Relaxed structures from a DFT study of an adlayer of atomic C on Si-terminated HfSi(210) (axes b < c < a)

They can include metastable forms and reference structures, such as a clean host or a free molecule. Learned potentials proposed many of the starting structures, and made any amorphous part.

A slab (C9Hf24Si24), relaxed in rev-vdW-DF2 with the first 20 atoms held:
57
Lattice="11.48 0 0 -4.7718 9.3161 0 0 0 20" pbc="T T F"
Si 0.788 1.233 6
Si 4.815 4.577 6
Si -1.598 5.891 6
Si 2.429 9.235 6
Hf 9.566 1.217 6.156
Hf 3.223 2.393 6.156
Hf 7.18 5.875 6.156
Hf 0.837 7.051 6.156
Hf 6.514 2.595 6.669
Hf 0.172 3.771 6.669
Hf 4.129 7.253 6.669
Hf -2.214 8.428 6.669
Si 4.923 0.411 6.825
Si 8.95 3.754 6.825
Si 2.537 5.069 6.825
Si 6.564 8.412 6.825
Si 2.329 3.303 8.543
Si 7.395 4.618 8.543
Si -0.057 7.961 8.543
Si 5.009 9.276 8.543
Hf 0.731 1.077 8.68
Hf -1.653 5.769 8.733
Hf 4.657 4.587 8.782
Hf 2.309 9.298 8.8
Hf 3.967 1.34 9.185
Hf 9.16 2.533 9.285
Si 0.069 3.774 9.268
Hf 1.616 5.944 9.321
Hf 6.794 7.17 9.255
Si -2.308 8.414 9.324
Si 6.396 2.547 9.414
Si 4.027 7.171 9.358
Si -0.15 2.044 10.992
Hf 2.303 3.065 11.132
Hf 7.485 4.775 11.182
Hf -0.101 8.606 11.327
Hf 4.874 9.115 11.281
Si -2.213 6.778 11.359
C 8.977 3.142 11.633
Hf 3.777 5.833 11.638
C 7.426 7.129 11.649
C 3.367 1.049 11.669
Si 5.135 3.479 11.701
Hf -0.688 4.621 11.686
C 1.681 5.06 11.727
Hf -3.369 9.3 11.653
Hf 7.31 1.649 11.761
C -0.67 6.767 12.434
C -0.367 0.92 12.476
C 5.675 5.024 12.527
Si 1.115 6.482 12.72
Si 2.626 8.372 12.735
C 4.369 7.628 12.821
C 5.997 0.254 12.911
Si 6.028 6.758 12.877
Si 4.644 1.496 13.041
Si 9.857 2.226 13.14

A slab (C10Hf24Si24), relaxed in rev-vdW-DF2 with the first 20 atoms held:
58
Lattice="11.48 0 0 -4.7718 9.3161 0 0 0 20" pbc="T T F"
Si 0.788 1.233 6
Si 4.815 4.577 6
Si -1.598 5.891 6
Si 2.429 9.235 6
Hf 9.566 1.217 6.156
Hf 3.223 2.393 6.156
Hf 7.18 5.875 6.156
Hf 0.837 7.051 6.156
Hf 6.514 2.595 6.669
Hf 0.172 3.771 6.669
Hf 4.129 7.253 6.669
Hf -2.214 8.428 6.669
Si 4.923 0.411 6.825
Si 8.95 3.754 6.825
Si 2.537 5.069 6.825
Si 6.564 8.412 6.825
Si 2.329 3.303 8.543
Si 7.395 4.618 8.543
Si -0.057 7.961 8.543
Si 5.009 9.276 8.543
Hf 7.078 0.008 8.607
Hf 4.669 4.657 8.627
Hf -1.679 5.776 8.799
Hf 0.739 1.14 8.867
Hf 1.597 5.942 9.232
Hf 4.072 1.313 9.338
Hf 9.156 2.419 9.287
Si 6.445 2.536 9.334
Si 4.039 7.136 9.262
Hf 6.807 7.117 9.33
Si -0.003 3.771 9.353
Si -2.322 8.466 9.444
Si 2.458 8.02 10.779
Si 4.653 3.561 10.927
Hf -0.042 7.959 11.105
Hf 4.895 8.946 11.344
Hf 7.042 4.735 11.388
Si -0.213 1.786 11.527
C 9.121 1.889 11.516
Hf 1.927 3.542 11.459
Si -2.332 6.747 11.479
Hf 6.842 1.239 11.648
C 1.634 5.894 11.585
C 6.034 6.724 11.586
Hf 3.976 6.004 11.672
C 4.645 0.606 11.752
Hf 2.288 0.382 12.075
Si 9.574 3.461 12.243
C 0.078 0.193 12.333
C 5.837 3.205 12.435
C -0.096 3.396 12.458
C -2.522 5.119 12.451
C 3.166 8.229 12.506
Si 7.171 7.762 12.58
Si 4.346 2.139 12.734
Hf -0.249 5.468 12.748
C 2.604 2.241 13.075
Si 1.86 7.07 13.226

A slab (C10Hf24Si24), relaxed in rev-vdW-DF2 with the first 20 atoms held:
58
Lattice="11.48 0 0 -4.7718 9.3161 0 0 0 20" pbc="T T F"
Si 0.788 1.233 6
Si 4.815 4.577 6
Si -1.598 5.891 6
Si 2.429 9.235 6
Hf 9.566 1.217 6.156
Hf 3.223 2.393 6.156
Hf 7.18 5.875 6.156
Hf 0.837 7.051 6.156
Hf 6.514 2.595 6.669
Hf 0.172 3.771 6.669
Hf 4.129 7.253 6.669
Hf -2.214 8.428 6.669
Si 4.923 0.411 6.825
Si 8.95 3.754 6.825
Si 2.537 5.069 6.825
Si 6.564 8.412 6.825
Si 2.329 3.303 8.543
Si 7.395 4.618 8.543
Si -0.057 7.961 8.543
Si 5.009 9.276 8.543
Hf 7.078 0.008 8.606
Hf 4.669 4.657 8.627
Hf -1.679 5.776 8.799
Hf 0.739 1.139 8.867
Hf 1.597 5.942 9.233
Hf 4.072 1.313 9.338
Hf 9.156 2.419 9.287
Si 6.445 2.536 9.334
Si 4.039 7.136 9.261
Hf 6.806 7.117 9.329
Si -0.003 3.771 9.353
Si -2.322 8.465 9.444
Si 2.459 8.021 10.778
Si 4.654 3.561 10.927
Hf -0.041 7.959 11.105
Hf 4.896 8.946 11.344
Hf 7.043 4.735 11.388
Si -0.212 1.785 11.529
C 9.12 1.889 11.516
Hf 1.928 3.542 11.459
Si -2.331 6.747 11.48
Hf 6.842 1.24 11.648
C 1.635 5.892 11.586
C 6.035 6.724 11.587
Hf 3.977 6.005 11.67
C 4.645 0.606 11.753
Hf 2.289 0.382 12.076
Si 9.575 3.461 12.241
C 0.079 0.194 12.337
C 5.838 3.204 12.435
C -2.521 5.118 12.45
C -0.095 3.396 12.459
C 3.167 8.229 12.505
Si 7.171 7.762 12.583
Si 4.347 2.139 12.735
Hf -0.247 5.468 12.749
C 2.605 2.242 13.075
Si 1.862 7.07 13.226

A slab (C10Hf24Si24), relaxed in rev-vdW-DF2 with the first 20 atoms held:
58
Lattice="11.48 0 0 -4.7718 9.3161 0 0 0 20" pbc="T T F"
Si 0.788 1.233 6
Si 4.815 4.577 6
Si -1.598 5.891 6
Si 2.429 9.235 6
Hf 9.566 1.217 6.156
Hf 3.223 2.393 6.156
Hf 7.18 5.875 6.156
Hf 0.837 7.051 6.156
Hf 6.514 2.595 6.669
Hf 0.172 3.771 6.669
Hf 4.129 7.253 6.669
Hf -2.214 8.428 6.669
Si 4.923 0.411 6.825
Si 8.95 3.754 6.825
Si 2.537 5.069 6.825
Si 6.564 8.412 6.825
Si 2.329 3.303 8.543
Si 7.395 4.618 8.543
Si -0.057 7.961 8.543
Si 5.009 9.276 8.543
Hf -1.591 5.721 8.619
Hf 0.668 1.159 8.692
Hf 2.292 9.249 8.709
Hf 4.694 4.599 8.779
Hf 9.215 2.467 9.185
Hf 1.62 6.004 9.234
Si -2.358 8.523 9.234
Hf 4.021 1.388 9.334
Si 6.525 2.463 9.311
Hf 6.778 7.189 9.305
Si 0.077 3.8 9.394
Si 4.079 7.115 9.388
Si -2.482 6.708 10.771
Si 2.343 8.022 11.047
Si 5.296 3.357 11.12
Si -0.363 2.009 11.202
Hf 7.897 4.266 11.35
Hf 4.905 9.036 11.322
Hf 2.26 3.333 11.478
C 1.119 6.722 11.516
Hf -3.357 9.259 11.506
C 9.163 2.097 11.595
Hf -0.443 5.309 11.626
C 3.115 1.264 11.651
Hf 7.044 1.293 11.673
C 6.519 7.729 11.68
Hf -0.366 8.53 11.707
Hf 5.056 5.924 11.952
C 0.231 3.343 12.387
C 3.596 7.74 12.45
C -2.066 7.351 12.506
Si 4.535 1.754 12.696
C 3.326 4.738 12.727
Si 2.476 6.301 12.83
Si 7.682 6.716 12.792
C 5.648 0.382 13.028
Si -1.541 3.235 13.041
C 6.855 5.152 12.959

A slab (C12Hf24Si24), relaxed in rev-vdW-DF2 with the first 20 atoms held:
60
Lattice="11.48 0 0 -4.7718 9.3161 0 0 0 20" pbc="T T F"
Si 0.788 1.233 6
Si 4.815 4.577 6
Si -1.598 5.891 6
Si 2.429 9.235 6
Hf 9.566 1.217 6.156
Hf 3.223 2.393 6.156
Hf 7.18 5.875 6.156
Hf 0.837 7.051 6.156
Hf 6.514 2.595 6.669
Hf 0.172 3.771 6.669
Hf 4.129 7.253 6.669
Hf -2.214 8.428 6.669
Si 4.923 0.411 6.825
Si 8.95 3.754 6.825
Si 2.537 5.069 6.825
Si 6.564 8.412 6.825
Si 2.329 3.303 8.543
Si 7.395 4.618 8.543
Si -0.057 7.961 8.543
Si 5.009 9.276 8.543
Hf 0.697 1.132 8.702
Hf 4.679 4.569 8.7
Hf -1.689 5.79 8.702
Hf 2.294 9.227 8.7
Hf 4.055 1.4 9.215
Hf 9.248 2.473 9.213
Hf 1.669 6.058 9.217
Hf 6.861 7.131 9.213
Si 6.555 2.429 9.326
Si 0.059 3.906 9.327
Si 4.169 7.087 9.327
Si -2.327 8.564 9.325
Si -0.135 2.174 11.023
Si 5.038 3.277 11.019
Si -2.522 6.835 11.022
Si 2.653 7.938 11.022
Hf 2.419 3.835 11.53
Hf 7.885 4.378 11.527
Hf 0.035 8.499 11.534
Hf 5.499 9.033 11.53
C 9.542 1.884 11.602
C 3.752 1.979 11.595
C 7.156 6.545 11.601
C 1.365 6.642 11.595
Hf 1.982 0.638 11.664
Hf 7.42 1.235 11.661
Hf -0.404 5.301 11.665
Hf 5.035 5.887 11.662
C 6.309 3.145 12.392
C 0.494 3.287 12.396
C 3.925 7.796 12.394
C -1.89 7.943 12.397
C 0.326 0.025 12.921
C 5.956 0.251 12.922
C -2.061 4.685 12.92
C 3.567 4.904 12.919
Si 5.123 1.828 13.033
Si -1.268 3.089 13.031
Si 2.737 6.481 13.03
Si -3.652 7.745 13.035
